Relaxed structures: Pt3Be on amorphous HfSiO4

The learned potential PET-MAD made the oxide and the electrode by melting and quenching. DFT then relaxed the atoms toward forces of 0.1 eV/Å.

A periodic stack of oxide and electrode (Be23Hf19O76Pt68Si19), relaxed in r2SCAN:
205
Lattice="10.5 0 0 0 10.5 0 0 0 27.6087" pbc="T T T"
O 7.543 9.476 0.002
O 5.262 2.739 0.088
O 9.919 7.644 0.072
O 3.522 0.747 0.18
Hf 8.179 6.08 0.307
O 1.202 9.794 0.338
O 10.003 2.851 0.441
O 4.356 8.302 0.517
O 6.786 4.771 0.767
Si 5.534 3.865 1.184
O 4.106 4.751 1.306
O 9.268 10.417 1.436
Hf 0.721 6.746 1.608
O 2.777 6.707 1.839
O 7.46 7.347 1.866
Si 1.533 9.901 1.934
Hf 9.763 1.79 2.014
O 9.56 5.673 2.035
Si 4.456 8.802 2.119
Hf 7.608 9.336 2.11
O 3.061 9.594 2.333
O 5.733 9.811 2.254
O 1.491 4.571 2.356
Si 2.967 5.202 2.436
O 0.608 8.664 2.536
O 1.083 0.832 2.604
O 7.893 1.871 2.719
O 5.728 3.355 2.691
O 4.819 7.576 3.115
Si 7.061 2.98 3.571
O 10.265 2.742 3.712
O 7.952 4.378 3.727
Hf 7.627 6.482 3.812
O 0.922 6.566 3.759
O 8.497 8.556 3.827
Hf 10.324 4.801 3.852
O 3.501 5.169 4.012
Hf 10.392 8.178 4.524
Hf 1.276 1.637 4.67
O 3.18 1.796 4.802
O 6.479 2.377 4.941
O 9.29 6.296 4.873
O 3.162 8.63 4.895
Hf 4.305 7.016 4.995
O 0.652 10.154 4.989
O 1.369 3.917 5.15
O 6.23 6.516 5.11
Si 2.775 4.601 5.47
Hf 4.864 1.878 5.961
O 4.796 10.449 5.993
O 3.996 3.828 6.189
O 2.71 6.017 6.262
Si 3.657 9.359 6.258
O 0.02 8.505 6.508
O 0.724 1.337 6.629
O 4.514 8.059 6.844
Si 0.72 10.07 6.779
O 2.343 9.816 7.063
Pt 7.74 5.899 7.538
Be 4.541 4.036 7.65
Be 2.153 5.981 7.802
Pt 6.741 3.391 8.035
Pt 9.018 8.288 8.007
Be 0.49 1.728 8.11
Pt 10.325 6.041 8.152
Be 4.861 7.77 8.32
Pt 6.994 0.849 8.822
Pt 4.562 1.87 8.803
Pt 0.63 3.817 8.916
Pt 5.55 5.643 8.905
Be 8.716 4.507 8.99
Pt 10.283 10.267 9.092
Pt 3.124 4.361 9.312
Pt 9.067 2.272 9.443
Pt 5.037 9.743 9.612
Pt 3.122 7.069 9.702
Pt 2.151 1.813 9.771
Pt 0.613 7.757 9.931
Pt 2.418 9.719 9.895
Pt 7.642 9.144 10.024
Be 6.502 2.691 10.135
Pt 8.279 6.545 10.082
Pt 5.702 7.429 10.814
Be 7.913 0.719 10.988
Pt 1.224 5.323 11.053
Be 4.242 5.623 11.151
Pt 4.521 3.322 11.275
Be 10.247 3.437 11.251
Pt 7.968 4.147 11.272
Pt 10.284 1.015 11.537
Be 3.823 8.924 11.577
Be 9.001 9.261 11.83
Pt 3.921 0.748 11.998
Be 1.792 10.37 11.966
Pt 9.782 7.024 12.133
Be 7.382 6.609 12.217
Pt 6.565 1.932 12.272
Pt 1.849 2.638 12.335
Pt 1.947 7.493 12.428
Pt 6.173 9.644 12.366
Pt 5.837 5.038 12.882
Pt 3.088 5.09 13.157
Pt 4.512 7.435 13.231
Pt 0.238 9.435 13.393
Pt 8.455 0.333 13.507
Pt 8.93 2.915 13.51
Pt 0.459 4.702 13.534
Be 0.418 1.531 13.826
Pt 4.338 2.794 13.919
Pt 8.158 8.192 13.874
Pt 2.854 9.497 13.925
Pt 8.386 5.475 13.961
Be 2.021 3.324 14.483
Pt 4.997 0.211 14.636
Be 6.029 8.734 14.552
Pt 0.006 7.088 14.845
Pt 6.889 2.011 14.971
Be 5.757 4.127 15.245
Pt 6.124 6.509 15.193
Pt 2.359 1.267 15.337
Pt 2.779 7.097 15.273
Pt 10.314 0.278 15.63
Pt 0.014 3.083 15.689
Be 1.169 5.286 15.747
Be 1.361 8.912 15.748
Pt 3.366 4.486 15.889
Be 8.483 6.676 16.049
Pt 7.807 9.822 16.004
Pt 7.869 4.147 16.261
Be 8.483 1.809 16.565
Pt 4.774 2.092 16.552
Pt 5.339 8.958 16.746
Be 4.558 6.603 16.872
Be 6.274 0.443 17.228
Pt 5.487 4.551 17.614
Pt 0.836 6.936 17.576
Pt 3.241 0.264 17.706
Pt 6.817 6.846 17.696
Pt 9.039 8.246 17.743
Pt 3.121 8.194 17.793
Pt 0.975 4.317 17.882
Pt 0.862 9.561 17.863
Pt 0.976 1.655 17.959
Pt 9.146 5.635 18.064
Pt 9.005 0.398 18.188
Pt 6.869 2.306 18.196
Pt 3.204 2.998 18.358
Pt 9.295 3.038 18.39
Pt 3.115 5.678 18.425
O 5.501 6.1 20.452
O 9.943 9.71 20.665
O 8.131 7.579 20.922
Hf 3.882 5.192 21.076
O 2.03 1.373 21.22
Si 9.437 8.374 21.438
Hf 0.173 0.865 21.499
O 3.877 3.276 21.522
O 0.178 7.359 21.621
O 7.848 4.517 21.674
O 9.501 2.394 21.776
Hf 6.922 6.229 21.781
O 2.29 5.942 21.895
Si 3.223 1.941 22.151
O 10.424 4.785 22.276
O 4.345 0.802 22.442
Si 9.127 3.838 22.371
Si 0.806 6.133 22.453
O 9.073 8.942 22.935
O 5.078 5.76 22.951
O 6.45 9.292 23.141
O 0.415 0.281 23.342
O 2.583 2.223 23.635
O 7.486 6.927 23.63
Si 7.742 8.5 23.699
O 6.888 1.683 23.815
Hf 5.517 0.332 23.884
O 8.665 3.651 23.974
O 0.799 6.446 24.059
O 3.277 4.572 24.299
Si 4.801 5.131 24.429
Si 7.252 3.027 24.62
O 5.966 4.003 24.652
Si 2.423 3.307 24.805
Si 0.695 10.388 24.853
O 0.873 3.576 25.083
O 2.269 10.385 25.187
O 7.963 9.032 25.265
O 0.167 8.892 25.432
O 4.726 1.035 25.638
O 5.385 9.136 25.786
O 10.251 0.767 25.919
O 4.671 5.941 25.851
Hf 0.597 6.918 25.897
O 7.835 2.749 26.097
Hf 9.741 3.341 26.161
O 2.547 7.844 26.208
O 3.047 2.929 26.273
Si 6.814 8.648 26.377
O 9.494 5.341 26.487
Hf 3.51 9.702 26.542
O 6.989 7.106 26.758
Si 4.146 1.921 26.872
Hf 9.708 9.699 27.144
Hf 3.542 6.554 27.334
O 1.567 5.92 27.411

A periodic stack of oxide and electrode (Be23Hf19O76Pt68Si19), relaxed in r2SCAN:
205
Lattice="10.5 0 0 0 10.5 0 0 0 26.3719" pbc="T T T"
O 5.06 3.815 0.025
Si 6.113 6.629 0.025
O 7.104 5.324 0.126
Si 6.683 3.752 0.225
O 6.902 7.992 0.267
Si 2.668 9.852 0.327
O 3.031 8.259 0.382
Si 3.514 4.046 0.482
O 2.858 5.547 0.778
Si 10.077 10.211 0.841
O 6.506 0.231 0.961
O 10.216 6.192 1.011
O 3.715 0.235 1.215
O 1.238 10.067 1.218
O 5.041 6.631 1.277
Si 3.46 6.967 1.316
O 9.307 8.897 1.28
O 7.259 3.156 1.619
O 10.441 3.405 1.826
Si 5.186 0.212 1.945
O 3.537 3.309 1.928
O 9.815 0.833 2.011
Hf 7.441 8.814 1.992
Hf 8.818 2.573 2.627
Hf 0.044 5.169 2.609
O 5.308 9.187 2.566
O 2.975 7.329 2.837
O 7.371 7.206 3.128
Hf 1.089 0.627 3.164
O 5.247 1.243 3.173
Si 3.032 3.33 3.424
O 1.9 4.503 3.549
O 7.778 10.137 3.553
O 8.986 4.391 3.694
O 2.573 1.817 3.801
Hf 4.393 8.309 4.189
O 10.432 1.788 4.313
O 0.37 6.51 4.31
O 0.955 9.704 4.349
O 7.852 2.135 4.416
O 4.414 6.127 4.504
O 4.148 3.467 4.618
Si 7.233 7.199 4.738
Si 7.678 0.547 4.845
Hf 2.391 6.116 4.812
O 3.617 10.1 4.857
Hf 4.513 1.36 5.056
O 6.038 8.16 5.22
O 6.895 5.68 5.301
O 8.632 7.753 5.323
Hf 8.242 4.065 5.584
O 2.907 7.865 5.55
O 6.279 0.403 5.692
Si 9.966 6.92 5.668
O 8.919 0.311 5.923
Si 10.113 1.445 5.881
Hf 4.98 4.891 6
O 6.279 3.287 6.057
Hf 1.766 9.339 6.179
O 9.512 5.501 6.26
O 2.947 5.181 6.443
O 9.604 2.829 6.511
O 0.45 7.874 6.527
O 0.931 0.846 6.632
Be 5.941 0.033 7.221
Be 6.365 3.101 7.578
Pt 4.12 1.435 7.755
Be 1.738 1.131 7.963
Pt 6.815 5.515 8.193
Pt 7.977 9.869 8.165
Pt 8.564 3.333 8.426
Pt 2.75 5.8 8.485
Pt 3.092 9.629 8.455
Pt 5.701 8.568 8.642
Pt 4.721 3.823 8.949
Be 4.864 6.354 8.866
Pt 6.477 1.491 9.101
Pt 8.576 7.372 9.204
Pt 0.474 2.658 9.396
Pt 10.334 5.241 9.364
Pt 0.89 7.847 9.386
Be 2.229 4.095 9.762
Pt 0.954 10.489 9.837
Pt 8.947 1.062 10.001
Pt 2.953 2.07 10.12
Be 9.559 9.219 10.083
Pt 3.73 7.803 10.273
Pt 7.244 3.964 10.448
Pt 6.349 6.584 10.621
Pt 4.738 10.328 10.615
Pt 7.299 9.287 10.744
Pt 1.875 5.967 10.96
Be 0.278 4.242 11.389
Be 2.532 9.751 11.389
Be 7.32 1.59 11.494
Pt 5.295 2.539 11.568
Pt 8.879 5.924 11.64
Pt 0.798 1.776 11.973
Pt 0.035 8.149 11.957
Pt 4.359 5.695 12.239
Pt 8.952 3.072 12.262
Pt 2.469 3.823 12.418
Pt 9.123 10.453 12.411
Be 8.267 8.154 12.54
Pt 3.438 1.034 12.65
Pt 2.746 7.843 12.759
Pt 6.39 0.087 12.932
Pt 6.726 4.636 12.937
Pt 5.955 7.854 12.862
Be 4.316 9.498 12.974
Pt 0.514 5.741 13.305
Pt 1.306 10.06 13.438
Be 0.682 3.512 13.807
Pt 4.628 3.404 14.172
Pt 7.929 6.63 14.305
Pt 10.004 1.564 14.407
Pt 7.105 2.214 14.394
Be 5.333 6.018 14.424
Be 8.069 0.127 14.51
Pt 9.521 8.813 14.524
Pt 2.323 2.127 14.737
Pt 9.115 4.276 14.671
Pt 2.926 5.464 14.72
Pt 4.797 0.499 15.046
Pt 4.184 8.133 14.982
Pt 1.433 7.663 15.078
Pt 6.78 8.902 15.362
Pt 6.585 4.555 15.832
Pt 2.298 10.119 15.89
Be 5.46 2.434 16.14
Be 8.71 2.473 16.167
Be 3.235 3.748 16.206
Pt 0.561 3.412 16.345
Pt 9.658 6.829 16.342
Be 0.65 1.055 16.382
Be 1.189 5.741 16.396
Be 6.636 0.385 16.492
Pt 9.045 0.208 16.589
Be 0.322 8.986 16.681
Pt 4.627 5.96 16.851
Be 2.806 7.917 16.932
Pt 7.169 6.838 17.258
Pt 8.784 4.431 17.355
Pt 2.402 1.866 17.613
Pt 5.039 8.649 17.557
Pt 7.114 2.158 17.729
Pt 4.796 0.728 17.881
Pt 4.683 3.452 17.915
Pt 2.199 4.755 18.088
Pt 1.012 7.29 18.224
Pt 7.498 9.366 18.179
Pt 2.59 9.636 18.447
Be 9.066 7.603 18.556
Pt 10.315 9.594 18.762
Pt 3.475 6.963 18.916
Hf 0.342 2.658 19.209
O 9.444 4.155 19.445
O 9.847 1.016 19.811
O 9.104 6.774 19.947
O 6.985 5.069 20.237
Si 8.561 5.175 20.329
O 1.473 2.6 20.71
O 3.799 3.76 20.937
O 7.638 0.389 21.04
O 6.01 2.444 21.24
Si 9.113 1.028 21.308
Hf 5.62 4.378 21.545
Si 9.651 6.991 21.553
O 9.018 2.574 21.822
Si 2.646 3.021 21.769
O 9.187 5.418 21.843
O 0.711 7.196 21.782
Si 6.423 1.06 21.899
O 5.227 0.007 22.104
O 8.745 8.107 22.235
O 9.886 0.131 22.381
O 4.603 5.879 22.515
O 3.094 1.748 22.7
O 1.956 4.102 22.758
O 1.852 9.683 22.895
O 6.307 7.829 23.014
O 6.869 4.337 23.11
O 7.133 1.485 23.37
Hf 1.729 7.695 23.41
Hf 3.716 10.478 23.374
Si 4.993 7.053 23.517
Hf 8.357 3.294 23.614
O 3.755 8.148 23.565
Si 7.784 8.15 23.563
Hf 0.384 0.112 24.051
O 0.22 2.117 24.131
O 7.762 9.565 24.322
Hf 1.134 3.849 24.466
O 8.329 6.994 24.538
O 1.297 6.029 24.584
O 0.294 8.379 24.631
O 9.676 4.559 24.709
O 5.022 0.265 24.883
O 5.227 6.553 25.051
Hf 6.857 0.563 25.196
O 2.327 10.433 25.252
Hf 10.003 6.514 25.429
O 7.358 2.728 25.497
O 9.738 0.268 25.782
O 2.501 3.381 25.825

A periodic stack of oxide and electrode (Be23Hf19O76Pt68Si19), relaxed in r2SCAN:
205
Lattice="10.5 0 0 0 10.5 0 0 0 26.6341" pbc="T T T"
O 6.239 1.164 0.064
Hf 5.703 3.226 0.225
O 5.732 6.655 0.199
O 8.991 8.336 0.317
O 4.037 10.428 0.286
O 9.25 0.764 0.597
O 6.316 9.167 0.626
O 1.827 8.747 0.824
Si 5.495 0.019 0.979
O 4.179 4.634 0.991
Hf 2.337 0.38 1.335
O 2.069 6.332 1.395
Si 5.815 7.771 1.377
O 9.141 6.114 1.466
O 2.917 2.191 1.702
O 0.315 3.859 1.653
Hf 2.235 4.098 1.79
O 6.609 3.908 1.979
O 4.357 8.004 1.993
Si 9.462 0.858 2.213
O 6.961 7.464 2.435
O 5.49 0.375 2.52
O 0.593 0.63 2.605
Hf 9.135 4.249 2.608
Hf 8.799 8.067 2.618
O 8.717 10.018 2.738
O 8.946 2.258 2.812
Hf 2.452 7.784 2.759
O 2.824 9.861 3.158
O 0.476 8.091 3.38
Si 6.072 4.263 3.495
O 5.136 5.61 3.56
O 2.407 4.227 3.715
O 10.112 5.171 4.021
O 5.336 2.989 4.134
Hf 4.909 10.066 4.212
O 7.431 4.695 4.31
O 3.133 7.016 4.436
Hf 1.577 0.446 4.527
Si 4.721 6.752 4.642
O 8.804 7.994 4.617
O 5.379 8.232 4.562
O 1.172 2.26 4.94
Si 10.369 8.213 4.944
O 3.503 0.668 5.196
Si 2.05 3.619 5.18
O 6.16 0.514 5.413
O 0.426 9.646 5.496
Si 10.429 5.463 5.589
Hf 4.897 2.213 5.922
O 0.389 7.006 5.851
O 3.328 3.319 6.088
O 1.179 4.609 6.09
O 5.299 6.216 6.086
O 9.136 5.075 6.434
Hf 7.208 5.205 6.406
O 6.221 3.531 6.686
Be 6.811 0.188 6.762
Be 5.297 6.894 7.485
Pt 0.566 10.075 7.907
Pt 8.476 9.518 7.997
Pt 3.304 9.746 7.974
Pt 7.998 1.595 8.209
Be 6.223 3.236 8.239
Pt 5.859 9.122 8.152
Pt 7.529 7.041 8.438
Pt 5.198 1.194 8.563
Pt 10.344 2.511 8.791
Pt 10.093 7.581 8.917
Pt 8.258 4.286 8.995
Pt 2.4 1.486 9.104
Pt 3.908 7.462 9.129
Be 1.733 8.607 9.103
Pt 5.72 5.315 9.241
Be 3.351 5.17 9.255
Be 10.355 5.203 9.609
Be 7.175 10.488 9.63
Pt 1.682 3.842 10.037
Pt 4.269 3.176 10.072
Pt 1.695 6.501 10.167
Pt 0.327 0.279 10.326
Pt 6.958 2.312 10.526
Pt 3.991 10.314 10.618
Be 9.279 2.701 10.678
Pt 6.13 7.972 10.691
Pt 8.749 9.089 10.752
Pt 8.81 6.279 10.921
Be 7.165 4.631 10.967
Pt 4.052 5.862 11.382
Pt 1.965 8.877 11.388
Be 2.325 1.213 11.495
Pt 6.374 10.486 11.788
Pt 8.826 0.904 12.193
Pt 0.462 5.215 12.188
Pt 0.466 2.589 12.293
Pt 5.563 3.538 12.428
Pt 6.412 6.065 12.532
Pt 2.888 3.699 12.617
Be 2.215 6.834 12.566
Pt 10.392 7.914 12.632
Pt 8.423 3.681 12.663
Pt 4.21 8.375 12.685
Pt 4.215 1.236 12.891
Pt 0.784 0.067 12.99
Pt 7.602 8.382 13.015
Pt 8.772 6.105 13.967
Pt 6.925 1.811 14.084
Pt 3.84 6.003 14.105
Be 8.206 10.273 14.16
Pt 5.724 9.843 14.418
Pt 1.014 6.496 14.616
Pt 2.985 10.096 14.636
Pt 1.896 2.166 14.689
Pt 10.352 4.008 14.686
Pt 6.589 4.666 14.733
Pt 9.816 1.306 14.928
Pt 4.407 2.922 14.947
Be 2.326 4.486 14.914
Pt 6.098 7.275 15.133
Be 3.855 8.051 15.11
Pt 0.526 9.12 15.119
Be 8.337 3.23 15.4
Pt 8.531 8.339 15.498
Be 5.278 0.982 15.929
Be 9.498 6.033 16.074
Pt 7.618 0.325 16.369
Pt 4.418 4.97 16.583
Pt 6.483 2.906 16.667
Be 9.957 10.318 16.698
Be 2.814 3.449 16.9
Pt 1.164 5.068 16.945
Pt 4.593 9.387 16.949
Pt 0.714 2.47 17.039
Pt 2.888 7.125 17.049
Pt 3.271 1.316 17.14
Be 6.852 8.63 17.09
Pt 9.128 4.114 17.392
Pt 0.202 7.506 17.398
Pt 1.883 9.624 17.372
Be 6.714 4.93 17.709
Be 8.803 1.751 17.764
Pt 8.19 6.656 17.838
Pt 5.508 6.973 17.829
Pt 8.771 9.205 18.246
Pt 5.824 0.906 18.272
Pt 0.051 0.565 18.677
Be 3.456 8.561 18.713
Pt 7.396 3.017 19.086
Si 3.443 1.755 19.357
O 4.014 3.195 19.909
O 1.953 1.566 20.063
O 3.314 8.58 20.276
O 4.377 0.805 20.53
O 7.043 2.776 21.108
O 1.873 6.253 21.072
O 4.54 6.433 21.235
Si 3.145 7.23 21.162
Hf 5.067 2.677 21.496
O 9.92 1.956 21.759
Hf 1.325 1.923 21.894
Hf 3.794 9.987 21.987
O 8.006 10.361 22.235
O 1.633 3.891 22.36
Si 1.276 5.452 22.376
O 5.611 9.26 22.364
Hf 8.127 1.807 22.496
O 6.758 5.597 22.474
O 1.724 10.445 22.463
Si 5.212 5.845 22.601
O 10.259 5.85 22.621
O 2.963 8.033 22.616
O 3.463 2.044 22.677
O 4.565 4.327 22.71
Si 7.135 9.231 22.974
O 5.988 1.569 23.132
O 7.946 7.86 23.106
Hf 8.457 5.961 23.423
O 8.444 3.75 23.664
O 2.264 5.809 23.688
O 4.688 6.786 23.851
O 1.385 1.957 24.123
Hf 3.296 3.489 24.141
Si 3.095 7.184 24.111
O 3.722 10.207 24.08
Hf 1.575 10.247 24.446
O 8.357 1.442 24.648
O 6.915 9.728 24.591
Hf 5.33 0.635 24.711
O 10.199 9.79 24.731
O 2.112 8.257 24.949
Si 8.571 3.001 25.098
O 4.944 4.622 25.323
O 4.388 2.283 25.354
O 8.543 6.135 25.387
Si 1.005 2.491 25.636
O 10.044 3.117 25.744
Hf 8.635 10.077 25.81
O 2.092 3.653 25.902
O 3.235 6.589 25.885
O 7.449 3.522 26.112
O 0.426 6.725 26.123
O 1.342 0.996 26.287
Si 4.511 5.7 26.438
Si 9.377 6.759 26.605
Si 1.837 7.342 26.61

A periodic stack of oxide and electrode (Be23Hf19O76Pt68Si19), relaxed in r2SCAN:
205
Lattice="10.5 0 0 0 10.5 0 0 0 27.3042" pbc="T T T"
Hf 1.736 8.93 0.093
O 3.8 9.694 0.118
Si 8.865 8.695 0.245
O 1.91 2.805 0.264
O 5.629 7.591 0.491
O 8.543 10.289 0.489
Hf 7.641 3.968 0.56
O 1.252 0.077 0.963
O 4.269 1.563 1.004
Hf 0.297 4.19 1.016
O 2.82 7.554 1.333
O 7.207 2.029 1.524
O 8.565 7.797 1.534
Si 7.642 0.443 1.654
Hf 2.197 1.541 1.792
Hf 4.819 8.812 1.807
O 5.774 4.254 1.891
O 8.925 4.872 1.896
O 6.242 10.222 2.052
O 0.733 6.023 2.27
O 0.517 2.666 2.452
Hf 5.349 2.368 2.641
Si 1.976 7.019 2.622
O 3.337 9.968 2.737
O 8.638 0.343 2.98
Hf 9.201 6.555 2.998
O 3.382 2.813 3.088
O 1.192 8.422 3.113
O 5.365 7.754 3.404
Hf 5.481 5.57 3.494
O 7.305 6.188 3.734
O 3.048 6.438 3.723
Si 2.132 9.634 3.774
O 1.567 0.699 3.872
Hf 10.241 1.942 4.241
O 8.698 8.336 4.165
O 4.98 1.256 4.332
O 6.024 3.683 4.323
Si 8.605 9.938 4.361
O 8.485 2.747 4.478
O 9.773 5.744 4.784
Hf 3.012 2.209 5.025
O 7.099 9.921 5.021
Hf 6.768 7.781 5.149
O 9.721 0.217 5.206
O 2.576 9.003 5.16
O 1.016 2.904 5.423
Si 7.225 3.24 5.372
O 5.279 6.23 5.423
Hf 3.545 7.318 5.6
O 3.351 3.807 6.015
Hf 5.569 0.399 6.059
O 5.111 8.754 6.079
O 7.764 4.494 6.219
Si 8.957 5.598 6.155
O 6.684 2.046 6.336
O 3.625 0.878 6.387
O 8.117 6.982 6.485
O 2.256 6.309 6.611
Hf 1.684 4.464 6.869
O 10.073 5.144 7.271
Pt 8.694 0.299 8.007
Pt 7.659 8.263 8.146
Pt 2.933 0.242 8.201
Pt 4.992 9.016 8.226
Be 0.485 0.256 8.706
Be 9.646 4.848 8.716
Pt 1.359 2.411 8.761
Pt 4.067 2.557 8.948
Pt 6.693 2.072 9.041
Pt 9.35 2.493 9.224
Pt 2.458 4.681 9.493
Pt 5.136 4.867 9.661
Pt 9.672 9.274 9.845
Pt 7.641 4.403 9.909
Pt 0.983 6.753 9.94
Pt 3.604 6.978 9.926
Pt 6.929 10.004 9.925
Pt 1.853 9.171 9.966
Pt 8.884 6.706 10.165
Pt 6.261 7.217 10.233
Pt 4.438 9.395 10.71
Pt 2.516 1.113 10.773
Pt 0.047 4.399 10.778
Be 3.95 3.434 10.964
Be 7.28 2.458 11.141
Pt 5.223 1.357 11.335
Be 0.591 10.428 11.412
Pt 8.773 0.733 11.458
Pt 0.123 8.176 12.053
Pt 0.486 2.137 12.156
Pt 7.97 8.648 12.164
Pt 3.471 5.326 12.317
Pt 7.321 5.945 12.322
Be 9.628 5.875 12.278
Pt 2.8 7.878 12.398
Pt 5.791 3.791 12.517
Be 1.583 4.156 12.579
Pt 8.743 3.486 12.666
Pt 5.401 7.974 12.832
Pt 3.256 2.66 12.958
Pt 3.155 10.463 13.028
Be 5.45 10.253 13.071
Pt 7.022 1.421 13.334
Pt 0.984 6.107 13.62
Pt 10.185 0.073 13.722
Be 1.373 8.765 13.896
Be 1.522 1.477 14.043
Be 7.322 7.342 14.095
Be 7.18 3.611 14.446
Pt 9.449 8.147 14.494
Be 4.843 3.466 14.621
Pt 8.961 5.46 14.574
Pt 0.543 3.582 14.669
Pt 5.852 5.622 14.729
Pt 7.085 9.549 14.671
Pt 3.637 7.491 14.933
Pt 3.07 4.874 14.977
Pt 8.848 1.973 15.273
Pt 4.484 10.141 15.3
Pt 1.783 10.264 15.576
Pt 3.113 2.171 15.7
Pt 6.041 1.924 15.78
Be 9.194 10.053 15.809
Be 5.652 8.261 15.89
Pt 1.132 7.676 15.959
Be 0.731 1.754 16.199
Pt 7.631 7.035 16.436
Pt 7.718 4.298 16.628
Be 1.832 3.779 16.759
Be 3.062 8.571 16.926
Pt 4.816 4.21 16.985
Pt 10.092 5.925 17.235
Pt 7.368 10.434 17.232
Be 3.111 0.319 17.416
Pt 10.082 3.329 17.441
Be 7.746 2.152 17.517
Pt 2.48 5.834 17.467
Pt 4.988 6.846 17.498
Pt 9.573 8.538 17.634
Pt 9.83 0.738 17.676
Pt 4.978 9.536 17.903
Pt 4.676 1.783 18.152
Be 6.784 5.724 18.211
Pt 1.779 1.98 18.335
Be 0.997 7.44 18.326
Pt 1.249 9.749 18.564
Be 0.894 4.691 18.676
Pt 7.118 8.09 18.763
Pt 6.593 3.595 18.949
Pt 3.06 7.928 19.091
Pt 3.346 0.129 19.821
O 0.638 4.732 20.249
O 3.257 3.874 20.515
O 7.276 9.198 20.577
O 8.664 6.153 20.687
Hf 4.536 2.368 20.826
O 8.909 3.461 20.816
Si 9.612 4.902 21.006
O 6.331 3.214 21.185
Si 1.977 4.448 21.272
O 5.357 0.51 21.401
O 7.925 1.145 21.577
Si 6.855 10.416 21.616
Si 7.797 2.741 21.754
Hf 7.693 7.589 21.795
O 2.248 5.89 21.901
O 1.489 3.303 22.289
O 10.094 5.044 22.521
O 6.053 6.828 22.547
O 2.424 8.288 22.906
O 7.221 9.485 22.941
O 3.913 2.791 23.178
O 9.085 7.386 23.193
O 8.006 3.26 23.272
Si 2.324 6.734 23.279
O 2.012 0.987 23.358
Si 2.271 2.554 23.487
Si 9.899 6.095 23.729
Si 5.375 6.27 23.909
O 3.752 6.232 23.958
Hf 2.891 9.844 24.015
O 6.243 1.279 24.139
O 6.057 4.748 24.072
O 0.951 6.425 24.159
O 4.763 9.398 24.382
Si 7.623 4.213 24.525
O 8.822 5.295 24.721
Hf 6.485 10 24.838
Hf 5.094 2.747 24.876
O 1.819 3.238 24.88
O 5.941 7.095 25.176
O 1.931 9.249 25.517
O 3.862 1.254 25.648
O 7.054 3.356 25.799
O 3.975 3.924 26.127
Si 2.372 3.815 26.318
O 7.734 8.345 26.351
O 6.052 0.319 26.668
Si 6.631 7.114 26.652
O 1.471 5.049 26.876
Si 4.498 0.583 26.986
O 7.295 5.726 27.035
O 10.355 8.389 27.083
O 9.416 3.417 27.22
